Relaxed structures: FrCsAu6Se4

Biaxial strain was applied to FrCsAu6Se4 in the (010) plane. Positive strain is tensile. Indices refer to the conventional cell of the ordered crystal (C2/m). On the hexagonal axes of the simpler crystal in which Cs and Fr aren't told apart, (010) is of the type {11-20}. The atoms and the rest of the lattice relaxed, so that the only stress is the imposed one.

FrCsAu6Se4 (C2/m), relaxed in HSE06 (VASP):
{"group": "C2/m", "cell": {"a": 16.088, "b": 6.452, "c": 11.272, "beta": 134.24}, "sites": [["Au", "4e", 0.25, 0.25, 0], ["Au", "4f", 0.25, 0.25, 0.5], ["Au", "4i", 0.2477, 0, 0.7512], ["Cs", "2a", 0, 0, 0], ["Fr", "2d", 0, 0.5, 0.5], ["Se", "4i", 0.1114, 0, 0.7817], ["Se", "4i", 0.116, 0.5, 0.2788]]}

FrCsAu6Se4 (C2/m), +0.8% biaxial strain in the (010) plane, relaxed in HSE06 (VASP):
{"group": "C2/m", "cell": {"a": 16.214, "b": 6.38, "c": 11.351, "beta": 134.15}, "sites": [["Au", "4e", 0.25, 0.25, 0], ["Au", "4f", 0.25, 0.25, 0.5], ["Au", "4i", 0.2479, 0, 0.7511], ["Cs", "2a", 0, 0, 0], ["Fr", "2d", 0, 0.5, 0.5], ["Se", "4i", 0.1124, 0, 0.7811], ["Se", "4i", 0.1166, 0.5, 0.2782]]}

FrCsAu6Se4 (C2/m), +0.8% biaxial strain in the (010) plane, relaxed in PBEsol (VASP):
{"group": "C2/m", "cell": {"a": 15.34, "b": 6.173, "c": 10.827, "beta": 134.87}, "sites": [["Au", "4e", 0.25, 0.25, 0], ["Au", "4f", 0.25, 0.25, 0.5], ["Au", "4i", 0.2491, 0, 0.7466], ["Cs", "2a", 0, 0, 0], ["Fr", "2d", 0, 0.5, 0.5], ["Se", "4i", 0.0958, 0, 0.4275], ["Se", "4i", 0.0986, 0.5, 0.9354]]}

FrCsAu6Se4 (C2/m), +0.8% biaxial strain in the (010) plane, relaxed in r2SCAN (VASP) (doubtful: it relaxed to a cell whose proportions differ from the given one's by over 8%):
{"group": "C2/m", "cell": {"a": 15.55, "b": 6.394, "c": 10.751, "beta": 133.74}, "sites": [["Au", "4e", 0.25, 0.25, 0], ["Au", "4f", 0.25, 0.25, 0.5], ["Au", "4i", 0.0028, 0.5, 0.7516], ["Cs", "2a", 0, 0, 0], ["Fr", "2c", 0, 0, 0.5], ["Se", "4i", 0.1628, 0.5, 0.2665], ["Se", "4i", 0.1684, 0.5, 0.7686]]}

FrCsAu6Se4 (C2/m), +1.6% biaxial strain in the (010) plane, relaxed in HSE06 (VASP):
{"group": "C2/m", "cell": {"a": 16.342, "b": 6.334, "c": 11.441, "beta": 134.15}, "sites": [["Au", "4e", 0.25, 0.25, 0], ["Au", "4f", 0.25, 0.25, 0.5], ["Au", "4i", 0.2475, 0, 0.7511], ["Cs", "2a", 0, 0, 0], ["Fr", "2d", 0, 0.5, 0.5], ["Se", "4i", 0.1131, 0, 0.7809], ["Se", "4i", 0.1183, 0.5, 0.2783]]}

FrCsAu6Se4 (C2/m), +1.6% biaxial strain in the (010) plane, relaxed in PBEsol (VASP):
{"group": "C2/m", "cell": {"a": 15.461, "b": 6.142, "c": 10.913, "beta": 134.87}, "sites": [["Au", "4e", 0.25, 0.25, 0], ["Au", "4f", 0.25, 0.25, 0.5], ["Au", "4i", 0.2491, 0, 0.7465], ["Cs", "2a", 0, 0, 0], ["Fr", "2d", 0, 0.5, 0.5], ["Se", "4i", 0.0972, 0, 0.4299], ["Se", "4i", 0.1002, 0.5, 0.9381]]}

FrCsAu6Se4 (C2/m), +1.6% biaxial strain in the (010) plane, relaxed in r2SCAN (VASP) (doubtful: it relaxed to a cell whose proportions differ from the given one's by over 8%):
{"group": "C2/m", "cell": {"a": 15.673, "b": 6.35, "c": 10.836, "beta": 133.74}, "sites": [["Au", "4e", 0.25, 0.25, 0], ["Au", "4f", 0.25, 0.25, 0.5], ["Au", "4i", 0.0029, 0.5, 0.7515], ["Cs", "2a", 0, 0, 0], ["Fr", "2c", 0, 0, 0.5], ["Se", "4i", 0.1614, 0.5, 0.2665], ["Se", "4i", 0.1674, 0.5, 0.7688]]}

FrCsAu6Se4 (C2/m), +2.4% biaxial strain in the (010) plane, relaxed in HSE06 (VASP):
{"group": "C2/m", "cell": {"a": 16.471, "b": 6.293, "c": 11.531, "beta": 134.15}, "sites": [["Au", "4e", 0.25, 0.25, 0], ["Au", "4f", 0.25, 0.25, 0.5], ["Au", "4i", 0.2484, 0, 0.7509], ["Cs", "2a", 0, 0, 0], ["Fr", "2d", 0, 0.5, 0.5], ["Se", "4i", 0.1153, 0, 0.7808], ["Se", "4i", 0.1187, 0.5, 0.2787]]}

FrCsAu6Se4 (C2/m), +2.4% biaxial strain in the (010) plane, relaxed in PBEsol (VASP):
{"group": "C2/m", "cell": {"a": 15.583, "b": 6.094, "c": 10.999, "beta": 134.87}, "sites": [["Au", "4e", 0.25, 0.25, 0], ["Au", "4f", 0.25, 0.25, 0.5], ["Au", "4i", 0.2489, 0, 0.746], ["Cs", "2a", 0, 0, 0], ["Fr", "2d", 0, 0.5, 0.5], ["Se", "4i", 0.0982, 0, 0.4319], ["Se", "4i", 0.1016, 0.5, 0.9411]]}

FrCsAu6Se4 (C2/m), +2.4% biaxial strain in the (010) plane, relaxed in r2SCAN (VASP) (doubtful: it relaxed to a cell whose proportions differ from the given one's by over 8%):
{"group": "C2/m", "cell": {"a": 15.797, "b": 6.304, "c": 10.922, "beta": 133.74}, "sites": [["Au", "4e", 0.25, 0.25, 0], ["Au", "4f", 0.25, 0.25, 0.5], ["Au", "4i", 0.0028, 0.5, 0.7515], ["Cs", "2a", 0, 0, 0], ["Fr", "2c", 0, 0, 0.5], ["Se", "4i", 0.1604, 0.5, 0.2667], ["Se", "4i", 0.1661, 0.5, 0.7688]]}

FrCsAu6Se4 (C2/m), +2.4% biaxial strain in the (010) plane, other dimensions held, relaxed in HSE06 (VASP):
{"group": "C2/m", "cell": {"a": 16.471, "b": 6.431, "c": 11.531, "beta": 134.15}, "sites": [["Au", "4e", 0.25, 0.25, 0], ["Au", "4f", 0.25, 0.25, 0.5], ["Au", "4i", 0.2473, 0, 0.7511], ["Cs", "2a", 0, 0, 0], ["Fr", "2d", 0, 0.5, 0.5], ["Se", "4i", 0.1165, 0, 0.7851], ["Se", "4i", 0.1219, 0.5, 0.2823]]}

FrCsAu6Se4 (C2/m), +2.4% biaxial strain in the (010) plane, other dimensions held, relaxed in PBEsol (VASP):
{"group": "C2/m", "cell": {"a": 15.583, "b": 6.209, "c": 10.999, "beta": 134.87}, "sites": [["Au", "4e", 0.25, 0.25, 0], ["Au", "4f", 0.25, 0.25, 0.5], ["Au", "4i", 0.249, 0, 0.7462], ["Cs", "2a", 0, 0, 0], ["Fr", "2d", 0, 0.5, 0.5], ["Se", "4i", 0.1002, 0, 0.4328], ["Se", "4i", 0.1033, 0.5, 0.9412]]}

FrCsAu6Se4 (C2/m), +2.4% biaxial strain in the (010) plane, other dimensions held, relaxed in r2SCAN (VASP) (doubtful: it relaxed to a cell whose proportions differ from the given one's by over 8%):
{"group": "C2/m", "cell": {"a": 15.797, "b": 6.439, "c": 10.922, "beta": 133.74}, "sites": [["Au", "4e", 0.25, 0.25, 0], ["Au", "4f", 0.25, 0.25, 0.5], ["Au", "4i", 0.0031, 0.5, 0.7513], ["Cs", "2a", 0, 0, 0], ["Fr", "2c", 0, 0, 0.5], ["Se", "4i", 0.1616, 0.5, 0.2705], ["Se", "4i", 0.168, 0.5, 0.7726]]}
